Relaxed structures from a DFT study of a single Cu adatom on W(110) under 3% of biaxial tension

They can include metastable forms and reference structures, such as a clean host or a free molecule. Learned potentials proposed many of the starting structures, and made any amorphous part.

A clean slab (W64), relaxed in r2SCAN+rVV10 with the first 32 atoms held:
64
Lattice="11.2807 0 0 -3.7602 10.6355 0 0 0 22.2" pbc="T T F"
W 0 0 2
W 2.82 0 2
W 5.64 0 2
W 8.46 0 2
W -0.94 2.659 2
W 1.88 2.659 2
W 4.7 2.659 2
W 7.52 2.659 2
W -1.88 5.318 2
W 0.94 5.318 2
W 3.76 5.318 2
W 6.58 5.318 2
W -2.82 7.977 2
W 0 7.977 2
W 2.82 7.977 2
W 5.64 7.977 2
W 0.94 1.329 4.236
W 3.76 1.329 4.236
W 6.58 1.329 4.236
W 9.401 1.329 4.236
W 0 3.988 4.236
W 2.82 3.988 4.236
W 5.64 3.988 4.236
W 8.46 3.988 4.236
W -0.94 6.647 4.236
W 1.88 6.647 4.236
W 4.7 6.647 4.236
W 7.52 6.647 4.236
W -1.88 9.306 4.236
W 0.94 9.306 4.236
W 3.76 9.306 4.236
W 6.58 9.306 4.236
W 0 0 6.43
W 2.82 0 6.43
W 5.64 0 6.43
W 8.46 0 6.43
W -0.94 2.659 6.43
W 1.88 2.659 6.43
W 4.7 2.659 6.43
W 7.52 2.659 6.43
W -1.88 5.318 6.43
W 0.94 5.318 6.43
W 3.76 5.318 6.43
W 6.58 5.318 6.43
W -2.82 7.977 6.43
W 0 7.977 6.43
W 2.82 7.977 6.43
W 5.64 7.977 6.43
W 0.94 1.329 8.522
W 3.76 1.329 8.522
W 6.58 1.329 8.522
W 9.401 1.329 8.522
W 0 3.988 8.522
W 2.82 3.988 8.522
W 5.64 3.988 8.522
W 8.46 3.988 8.522
W -0.94 6.647 8.522
W 1.88 6.647 8.522
W 4.7 6.647 8.522
W 7.52 6.647 8.522
W -1.88 9.306 8.522
W 0.94 9.306 8.522
W 3.76 9.306 8.522
W 6.58 9.306 8.522

A clean slab (W64), relaxed in PBEsol with the first 32 atoms held:
64
Lattice="11.2553 0 0 -3.7518 10.6116 0 0 0 22.1501" pbc="T T F"
W 0 0 1.995
W 2.814 0 1.995
W 5.628 0 1.995
W 8.441 0 1.995
W -0.938 2.653 1.995
W 1.876 2.653 1.995
W 4.69 2.653 1.995
W 7.503 2.653 1.995
W -1.876 5.306 1.995
W 0.938 5.306 1.995
W 3.752 5.306 1.995
W 6.566 5.306 1.995
W -2.814 7.959 1.995
W 0 7.959 1.995
W 2.814 7.959 1.995
W 5.628 7.959 1.995
W 0.938 1.327 4.226
W 3.752 1.327 4.226
W 6.566 1.327 4.226
W 9.379 1.327 4.226
W 0 3.979 4.226
W 2.814 3.979 4.226
W 5.628 3.979 4.226
W 8.441 3.979 4.226
W -0.938 6.632 4.226
W 1.876 6.632 4.226
W 4.69 6.632 4.226
W 7.503 6.632 4.226
W -1.876 9.285 4.226
W 0.938 9.285 4.226
W 3.752 9.285 4.226
W 6.566 9.285 4.226
W 0 0 6.409
W 2.814 0 6.409
W 5.628 0 6.409
W 8.441 0 6.409
W -0.938 2.653 6.409
W 1.876 2.653 6.409
W 4.69 2.653 6.409
W 7.503 2.653 6.409
W -1.876 5.306 6.409
W 0.938 5.306 6.409
W 3.752 5.306 6.409
W 6.566 5.306 6.409
W -2.814 7.959 6.409
W 0 7.959 6.409
W 2.814 7.959 6.409
W 5.628 7.959 6.409
W 0.938 1.327 8.493
W 3.752 1.327 8.493
W 6.566 1.327 8.493
W 9.379 1.327 8.493
W 0 3.979 8.493
W 2.814 3.979 8.493
W 5.628 3.979 8.493
W 8.441 3.979 8.493
W -0.938 6.632 8.493
W 1.876 6.632 8.493
W 4.69 6.632 8.493
W 7.503 6.632 8.493
W -1.876 9.285 8.493
W 0.938 9.285 8.493
W 3.752 9.285 8.493
W 6.566 9.285 8.493

A clean slab (W64), relaxed in RPBE with the first 32 atoms held:
64
Lattice="11.4088 0 0 -3.8029 10.7563 0 0 0 22.4522" pbc="T T F"
W 0 0 2.023
W 2.852 0 2.023
W 5.704 0 2.023
W 8.557 0 2.023
W -0.951 2.689 2.023
W 1.901 2.689 2.023
W 4.754 2.689 2.023
W 7.606 2.689 2.023
W -1.901 5.378 2.023
W 0.951 5.378 2.023
W 3.803 5.378 2.023
W 6.655 5.378 2.023
W -2.852 8.067 2.023
W 0 8.067 2.023
W 2.852 8.067 2.023
W 5.704 8.067 2.023
W 0.951 1.344 4.284
W 3.803 1.344 4.284
W 6.655 1.344 4.284
W 9.507 1.344 4.284
W 0 4.034 4.284
W 2.852 4.034 4.284
W 5.704 4.034 4.284
W 8.557 4.034 4.284
W -0.951 6.723 4.284
W 1.901 6.723 4.284
W 4.754 6.723 4.284
W 7.606 6.723 4.284
W -1.901 9.412 4.284
W 0.951 9.412 4.284
W 3.803 9.412 4.284
W 6.655 9.412 4.284
W 0 0 6.502
W 2.852 0 6.502
W 5.704 0 6.502
W 8.557 0 6.502
W -0.951 2.689 6.502
W 1.901 2.689 6.502
W 4.754 2.689 6.502
W 7.606 2.689 6.502
W -1.901 5.378 6.502
W 0.951 5.378 6.502
W 3.803 5.378 6.502
W 6.655 5.378 6.502
W -2.852 8.067 6.502
W 0 8.067 6.502
W 2.852 8.067 6.502
W 5.704 8.067 6.502
W 0.951 1.344 8.61
W 3.803 1.344 8.61
W 6.655 1.344 8.61
W 9.507 1.344 8.61
W 0 4.034 8.61
W 2.852 4.034 8.61
W 5.704 4.034 8.61
W 8.557 4.034 8.61
W -0.951 6.723 8.61
W 1.901 6.723 8.61
W 4.754 6.723 8.61
W 7.606 6.723 8.61
W -1.901 9.412 8.61
W 0.951 9.412 8.61
W 3.803 9.412 8.61
W 6.655 9.412 8.61
